Relaxed structures from a DFT study of interstitial H near the interface of monoclinic ZrO2(001) on amorphous SiO2

They can include metastable forms and reference structures, such as a clean host or a free molecule. Learned potentials proposed many of the starting structures, and made any amorphous part.

A periodic cell (HO356Si78Zr100, charge +1), relaxed in HSE06:
535
Lattice="11.6852 11.6515 0 -11.4247 11.6515 0 0 0 26.6745" pbc="T T T"
O 0.545 4.125 0.106
O 2.906 8.719 0.145
O -3.523 8.902 0.134
O 8.019 8.908 0.12
O -8.064 11.423 0.107
O 3.499 11.434 0.118
O 0.683 15.78 0.089
O 3.034 20.358 0.139
O -0.942 1.847 0.157
O 1.191 6.824 0.247
O -0.82 13.511 0.155
O 1.316 18.464 0.239
O -5.178 15.835 0.356
O 6.376 15.836 0.359
O 0.609 9.398 0.548
O -8.612 13.954 0.546
O 2.951 13.966 0.545
O -1.697 17.011 0.545
O 0.735 21.04 0.53
O -1.812 5.366 0.571
O 7.659 11.944 0.647
Zr -5.787 11.486 0.674
Zr 5.774 11.505 0.661
O -3.902 11.926 0.667
O -6.083 7.089 0.847
O 5.466 7.092 0.832
Zr 3.545 6.83 1.026
Zr -1.455 9.087 1.017
Zr 3.678 18.479 1.038
Zr -1.332 20.734 0.997
Zr 0.816 2.26 1.277
Zr -3.71 4.525 1.29
Zr 0.944 13.91 1.273
Zr -3.579 16.173 1.285
Zr -2.22 12.45 1.445
Zr 9.338 12.452 1.44
Zr -6.634 14.871 1.423
Zr 4.92 14.868 1.411
Zr 0.148 5.647 1.626
Zr -9.112 10.192 1.584
Zr 2.449 10.195 1.597
Zr 0.272 17.294 1.611
Zr -4.675 8.057 1.703
Zr 6.869 8.066 1.691
O 3.682 4.927 1.81
O -10.204 11.98 1.821
O 1.36 11.987 1.835
O 3.822 16.576 1.822
O -5.627 9.819 1.923
O 5.917 9.831 1.91
O -3.032 14.362 1.863
O 8.531 14.37 1.863
O -0.684 19.074 2.048
O -0.806 7.429 2.068
O 10.204 10.797 2.438
O -5.908 13.133 2.403
O 5.643 13.134 2.381
O -3.744 6.227 2.506
O -1.344 10.798 2.452
O -3.623 17.88 2.49
O 0.921 3.827 2.59
O -8.236 8.459 2.623
O 3.318 8.459 2.626
O 1.051 15.479 2.582
O 8.703 8.74 2.747
O -0.622 1.766 2.791
O 1.753 6.332 2.839
O -2.845 8.74 2.767
O -7.649 11.055 2.822
O 3.9 11.056 2.846
O -0.494 13.417 2.784
O 1.884 17.981 2.827
O -5.053 15.702 2.874
O 6.508 15.703 2.881
O -1.13 5.175 3.275
O 1.262 9.829 3.31
O -3.218 12.22 3.333
O 8.33 12.223 3.319
O -7.861 14.526 3.266
O 3.694 14.524 3.27
O -1.011 16.822 3.256
O 1.39 21.478 3.296
O -5.605 7.658 3.544
O 5.947 7.663 3.533
Zr 2.665 4.657 3.741
Zr -11.195 11.662 3.698
Zr 0.358 11.665 3.705
Zr -4.211 13.972 3.736
Zr 7.348 13.975 3.739
Zr 2.799 16.31 3.738
Zr -1.841 18.693 3.745
Zr -1.965 7.041 3.763
Zr -6.66 9.438 3.788
Zr 4.896 9.441 3.793
Zr -2.801 10.401 4.138
Zr 8.748 10.402 4.12
Zr -7.411 12.723 4.053
Zr 4.143 12.728 4.061
Zr -0.599 3.396 4.197
Zr -5.172 5.751 4.21
Zr 1.802 8.017 4.168
Zr -0.471 15.048 4.186
Zr -5.044 17.405 4.196
Zr 1.927 19.668 4.16
O 4.377 5.435 4.52
O -4.819 10.112 4.515
O 6.731 10.117 4.508
O -9.46 12.441 4.456
O 2.096 12.439 4.471
O 4.51 17.085 4.53
O -2.612 3.064 4.564
O -0.214 7.609 4.631
O -2.48 14.713 4.557
O -0.091 19.267 4.608
O 1.312 3.677 5.145
O -0.922 10.653 5.101
O 10.625 10.659 5.079
O -5.52 12.987 5.076
O 6.03 12.996 5.071
O 1.442 15.326 5.142
O -3.148 17.644 5.147
O -3.273 5.99 5.167
O -7.883 8.327 5.204
O 3.674 8.328 5.209
O -0.291 1.481 5.389
O -2.491 8.448 5.439
O -7.111 10.805 5.394
O 4.45 10.803 5.415
O -0.168 13.129 5.375
O -4.743 15.456 5.43
O 6.81 15.457 5.447
O 2.238 17.778 5.445
O -2.372 20.105 5.417
O 2.108 6.123 5.454
O -7.797 13.727 5.936
O 1.511 20.72 5.944
O -0.968 4.437 6.008
O 1.387 9.067 5.96
O -3.194 11.41 5.984
O 8.355 11.418 5.96
O 3.757 13.731 5.953
O -0.84 16.095 5.988
O -5.538 6.66 6.106
O 6.011 6.66 6.092
Zr 1.619 1.746 6.329
Zr -5.202 11.049 6.344
Zr 1.742 13.408 6.326
Zr -2.998 4.092 6.401
Zr 3.975 6.404 6.418
Zr -0.59 8.687 6.404
Zr 6.356 11.048 6.35
Zr -2.867 15.744 6.385
Zr 4.104 18.07 6.421
Zr -0.471 20.35 6.385
Zr 10.115 12.079 6.742
Zr -6.058 14.419 6.743
Zr 0.789 5.109 6.821
Zr -3.781 7.411 6.838
Zr -8.412 9.738 6.781
Zr 3.149 9.733 6.791
Zr -1.431 12.078 6.756
Zr 5.493 14.423 6.756
Zr 0.912 16.776 6.806
Zr -3.662 19.07 6.821
O -9.376 11.543 7.092
O 2.198 11.546 7.108
O 4.417 4.567 7.178
O -4.744 9.206 7.168
O 6.789 9.207 7.165
O -2.346 13.917 7.201
O 9.196 13.919 7.197
O 4.544 16.224 7.191
O -0.113 6.921 7.312
O -0.001 18.582 7.282
O -0.575 10.372 7.709
O -5.159 12.719 7.705
O 6.374 12.721 7.706
O -0.468 22.033 7.678
O 1.655 3.396 7.75
O -2.905 5.718 7.83
O -7.514 8.043 7.813
O 4.038 8.027 7.824
O 1.781 15.067 7.755
O -2.797 17.376 7.796
O 0.123 1.292 8
O -6.699 10.6 7.98
O 4.846 10.596 8.017
O 0.262 12.956 7.956
O -4.321 15.302 8.025
O 7.23 15.308 8.049
O 2.494 5.96 8.078
O -2.086 8.257 8.12
O 2.617 17.627 8.07
O -1.983 19.919 8.092
O 2.14 21.026 8.534
O 2.025 9.368 8.552
O -2.496 11.741 8.614
O 9.009 11.743 8.561
O -7.114 14.091 8.569
O 4.436 14.101 8.613
O -0.208 16.418 8.642
O -0.303 4.759 8.683
O -4.82 7.106 8.742
O 6.719 7.103 8.736
Zr -10.45 11.205 8.926
Zr 1.109 11.198 8.905
Zr 3.357 4.229 9.003
Zr -5.812 8.892 8.998
Zr 5.722 8.883 9.022
Zr -3.442 13.543 8.95
Zr 8.113 13.551 8.954
Zr 3.492 15.915 9.004
Zr -1.216 6.572 9.136
Zr -1.107 18.244 9.117
Zr 4.87 12.249 9.34
Zr -6.672 12.253 9.326
Zr 0.157 2.915 9.409
Zr -2.068 9.914 9.435
Zr 9.439 9.937 9.397
Zr 0.266 14.606 9.372
Zr -4.256 16.906 9.446
Zr -4.382 5.265 9.48
Zr 2.563 7.608 9.48
Zr 2.641 19.286 9.484
O -8.68 11.875 9.717
O -4.056 9.614 9.814
O 7.439 9.634 9.799
O 2.86 11.878 9.762
O -1.839 2.446 9.942
O -6.261 16.568 9.887
O 5.282 16.609 9.89
O 0.566 7.184 10.018
O -1.702 14.074 9.968
O 0.663 18.825 9.97
O -0.108 21.877 10.236
O 2.026 3.187 10.334
O -0.187 10.23 10.307
O -4.763 12.487 10.306
O 6.751 12.516 10.308
O 2.151 14.842 10.342
O -7.113 7.814 10.427
O -2.397 17.065 10.411
O -2.523 5.454 10.471
O 4.454 7.797 10.458
O 0.576 12.694 10.473
O 0.481 0.983 10.599
O -6.331 10.299 10.57
O 5.155 10.277 10.643
O -4.02 14.966 10.56
O 7.547 14.98 10.588
O 2.886 5.608 10.651
O 2.992 17.285 10.659
O -1.706 8.006 10.836
O -1.658 19.621 10.809
O 2.176 8.917 11.136
O -7.058 13.278 11.098
O 2.255 20.583 11.141
O 9.018 11.043 11.2
O 4.48 13.225 11.166
O -0.218 3.88 11.296
O -2.427 10.965 11.314
O -0.083 15.578 11.279
Zr 2.438 13 11.484
O -4.796 6.2 11.569
Zr -9.08 12.847 11.574
Zr -2.149 15.356 11.623
O -4.647 17.821 11.583
Zr -2.254 3.659 11.655
Zr 4.784 5.902 11.669
Zr 0.191 8.316 11.748
Zr -4.397 10.529 11.699
Zr 7.096 10.556 11.683
Zr 4.883 17.647 11.651
Zr -0.683 11.827 11.832
Zr -5.234 13.853 11.829
Zr 6.318 13.888 11.841
Zr 0.239 19.983 11.764
Zr -7.677 9.554 11.929
Zr 10.823 11.634 11.883
Zr 1.581 4.592 12.036
Zr 3.874 9.439 12.042
Zr 1.685 16.321 12.081
O -8.486 11.236 12.401
Zr -3.074 7.071 12.465
O -3.927 8.819 12.466
O 7.53 8.847 12.453
O 2.834 11.186 12.511
O -6.362 15.507 12.536
O 5.197 15.565 12.488
Zr -2.961 18.778 12.479
O 1.52 6.894 12.554
O 1.612 18.591 12.601
O -0.357 21.573 12.737
O 0.15 10.211 12.838
O 2.576 2.882 12.881
O -4.137 12.353 12.934
O 0.953 12.494 12.947
O -1.697 13.341 12.916
O 9.819 13.297 12.895
O 2.742 14.636 12.885
O 4.082 7.627 13.033
O -7.536 7.809 13.046
O 7.365 12.348 12.955
O -2.073 5.015 13.134
O -6.026 10.624 13.127
O -3.73 14.756 13.061
O 7.821 14.752 13.1
O -2.003 16.671 13.132
O -0.939 7.175 13.247
O 5.401 10.662 13.171
O -10.742 12.258 13.206
O 3.303 5.338 13.27
O 3.455 17.128 13.29
O -0.856 18.797 13.262
Si 1.497 10.981 13.539
Si 2.753 6.826 13.606
O -6.62 13.259 13.635
Si -7.397 14.772 13.582
Si 4.198 14.854 13.574
Si 2.871 18.612 13.618
O 0.503 4.841 13.652
O 4.978 13.345 13.671
Si -3.12 13.397 13.712
Si 8.422 13.374 13.722
O 0.59 16.505 13.683
O 2.169 9.395 13.924
Si -0.828 5.662 13.976
Si -0.766 17.301 13.993
Si -6.364 11.719 14.271
Si 5.187 11.797 14.306
O 1.714 21.515 14.3
O -3.444 6.913 14.431
Si -10.731 11.331 14.52
O -3.273 18.689 14.456
O 2.31 7.195 15.123
O -7.603 11.132 15.081
O -1.313 11.085 15.134
O 10.882 11.063 15.126
O 3.888 11.419 15.139
O -7.491 15.193 15.094
O 4.178 15.351 15.062
O 2.433 19.107 15.097
O 1.406 11.449 15.151
H -0.637 11.747 15.311
O -3.235 13.426 15.33
O 8.334 13.352 15.346
Si 1.75 8.704 15.365
O -5.273 11.941 15.425
O 6.298 11.889 15.456
O -0.964 5.468 15.576
O 0.165 8.824 15.602
O -0.945 17.06 15.585
Si 1.763 20.504 15.583
O 9.078 9.165 15.701
O -2.455 8.906 15.8
O -9.901 12.002 15.757
Si -3.308 7.532 15.904
Si -3.108 19.382 15.892
Si -1.119 9.741 16.038
Si 2.676 11.113 16.124
O 0.234 20.369 16.067
Si -0.952 21.491 16.12
Si -8.616 11.181 16.32
Si 7.038 13.027 16.322
Si -4.537 13.08 16.285
O -4.756 7.84 16.522
O 6.861 7.936 16.538
O 2.549 9.535 16.501
O -5.441 14.417 16.53
O 6.12 14.359 16.547
Si -6.845 15.249 16.561
Si 4.741 15.23 16.558
O -9.035 9.648 16.69
O 4.704 5.17 16.889
O 4.905 16.756 17.029
Si -1.226 5.799 17.137
O -2.61 6.618 17.069
Si -1.095 17.501 17.133
O -2.312 18.556 17.06
O 3.558 14.509 17.373
O 2.828 11.951 17.458
O -7.937 14.59 17.54
O -0.938 10.178 17.576
O 10.375 10.429 17.603
O -7.977 11.937 17.577
O 0.277 18.196 17.631
O 0.02 6.697 17.672
O -6.967 7.719 17.729
O 4.606 7.753 17.682
O -4.208 12.42 17.718
O 7.355 12.389 17.77
Si -5.466 8.357 17.863
Si 6.106 8.367 17.882
O -5.222 9.952 17.91
Si 4.144 6.222 17.995
O 6.338 9.957 18.009
Si 4.32 17.832 18.093
O -1.342 4.574 18.227
O 2.548 6.143 18.158
Si 3 13.321 18.29
O -1.353 16.32 18.252
O 2.736 17.68 18.273
Si -8.325 13.29 18.401
Si -4.452 11.14 18.708
O 1.534 1.615 18.759
Si 1.127 6.485 18.838
Si 7.089 11.148 18.813
O 1.53 13.643 18.836
Si 1.285 18.02 18.876
Si -1.342 10.642 19.066
O -2.96 10.729 19.221
Si 10.158 10.698 19.167
O 6.627 7.726 19.287
O -4.91 7.792 19.289
O 4.874 5.756 19.358
O 8.55 10.774 19.426
O -0.602 12.049 19.358
O 4.088 13.131 19.441
O 5.065 17.441 19.465
O 10.931 12.06 19.553
Si -0.723 4.367 19.745
O 1.262 7.828 19.701
O -7.373 13.322 19.685
Si -0.713 16.04 19.75
O 1.361 19.377 19.73
O 0.612 5.287 19.796
O 0.711 16.818 19.797
Si 0.428 1.44 19.932
O -5.455 11.477 19.933
Si 0.414 13.175 19.914
O 6.047 11.479 20.007
O -0.586 21.157 20.028
O -0.304 2.859 20.104
Si 6.086 6.468 20.144
O -0.734 9.55 20.098
O -0.49 14.488 20.126
Si -5.399 6.545 20.191
O -4.155 5.551 20.384
O -4.116 17.105 20.374
O -9.7 10.137 20.514
O 1.83 10.213 20.525
Si 0.716 9.028 20.603
Si 4.913 12.443 20.635
Si 0.844 20.625 20.585
Si -6.532 12.405 20.706
O -1.756 4.805 20.916
O -1.665 16.584 20.938
O 1.222 12.636 21.233
O -10.187 12.581 21.26
O 5.791 13.558 21.388
O -7.681 11.578 21.543
Si -3.207 5.013 21.573
O 5.457 6.858 21.592
O -6.005 6.956 21.646
Si -9.285 11.262 21.621
Si 2.173 11.359 21.628
O 3.766 11.725 21.562
O -5.596 13.392 21.563
Si -3.126 16.693 21.583
O 7.843 15.249 22.122
O -6.189 15.886 22.107
O 5.361 15.993 22.092
O 0.678 20.211 22.146
O 0.581 8.581 22.157
O -3.674 15.267 22.191
Si -5.172 14.669 22.434
Si 6.317 14.718 22.355
Si 5.06 5.739 22.691
Si 5.222 17.48 22.716
O -3.13 17.877 22.712
O -3.187 6.156 22.75
O -9.741 10.646 23.073
O 1.731 10.734 23.081
O 3.575 5.859 23.252
O 3.733 17.606 23.272
Si 0.785 9.449 23.504
Si 0.936 21.064 23.494
O 6.14 14.095 23.852
O -5.47 5.927 23.987
O -5.351 14.13 23.961
O -5.375 17.555 23.961
Si -3.967 18.31 24.045
Si -4.043 6.646 24.056
O -0.645 9.926 24.064
O -0.472 21.594 24.061
O -4.271 8.225 24.309
O 7.209 8.229 24.315
O 10.357 12.365 24.446
O -0.229 3.012 24.531
O 1.745 4.666 24.481
O -1.188 12.366 24.45
O -0.067 14.658 24.52
O 1.875 16.358 24.451
O -3.151 10.493 24.585
O 8.423 10.458 24.557
Si 3.248 5.182 24.69
O 1.382 8.528 24.692
O -7.866 13.106 24.681
O 3.656 13.106 24.669
Si 3.383 16.858 24.673
O 1.509 20.128 24.681
O -0.594 17.189 24.846
O -0.711 5.548 24.865
Si -1.63 10.869 24.904
Si 9.935 10.859 24.891
Si 4.951 14.09 24.932
Si -6.583 14.094 24.984
O 4.324 15.569 24.987
O -7.23 15.563 25.058
Si 0.351 4.382 25.17
Si 0.491 16.042 25.153
Si -0.354 1.628 25.308
Si 7.393 9.477 25.346
Si -0.219 13.286 25.313
O -3.169 17.731 25.334
O -3.282 6.074 25.37
Si -4.151 9.47 25.359
O -5.489 10.257 25.785
O 6.071 10.292 25.765
O -10.273 12.74 25.753
O 1.278 12.741 25.782
Si -1.64 17.909 25.841
O 3.46 6.221 25.855
Si -1.753 6.263 25.868
O 3.6 17.845 25.879
O -1.31 7.775 26.114
Si -8.639 12.756 26.065
Si 2.918 12.761 26.072
O -1.197 19.42 26.095
Si 1.407 8.308 26.289
Si 1.537 19.944 26.28
O -6.149 13.495 26.446
O 5.405 13.51 26.397
O 10.061 10.847 26.512
O -1.491 10.854 26.525
